Tetragonal CdZn2PSb from first principles

CdZn2PSb was derived from PbZn2PAs (P4mm; itself a randomly generated crystal) by replacing Pb by Hg, then replacing As by Sb, then replacing Hg by Cd.

The geometry is from PBE (VASP, 500 eV cutoff) under symmetry constraints. Values from the machine-learned potential PET-OMat-S follow a separate relaxation.

Computing times, on virtual CPUs of a shared server
Method | k-points | One run
PBE (VASP) | 10×10×5 | 1.7 min on 1 CPU
PET-OMat-S | n/a | under 1 s on 1 CPU
One run is the wall time to compute the 5-atom cell from scratch, at fixed geometry with those k-points, plus any analysis of its bands, orbitals and charges, which differs between methods.

A machine-learned potential finds that this structure, once disturbed, distorts and gains at least 96 meV per atom. The density of states is a broadened average over interpolated bands, and can be 20% or more from the value at the Fermi level itself. The formation energy's elemental references include orthorhombic P.

The crystal is tetragonal (P4mm). Its primitive cell in POSCAR format:
CdZn2PSb
1.0
4.0319 0 0
0 4.0319 0
0 0 7.2499
P Zn Sb Cd
1 2 1 1
Direct
0 0 0.8142
0.5 0 0.596
0 0.5 0.596
0.5 0.5 0.347
0.5 0.5 0.9469

Property | PBE | PET-OMat-S
Formation energy (eV/atom) | 0.072 | 0.070
Volume per atom (Å³) | 23.57 | 23.68
Density of states at E_F (states/eV per atom) | 0.37 | n/a

It has no band gap in PBE. Local-orbital LDA in the program SIESTA disagrees on the volume per atom, giving 21.16 Å³.

At 0 K, PET-OMat-S finds a vibration that is very soft or unstable. In PBE it is unstable against its elements.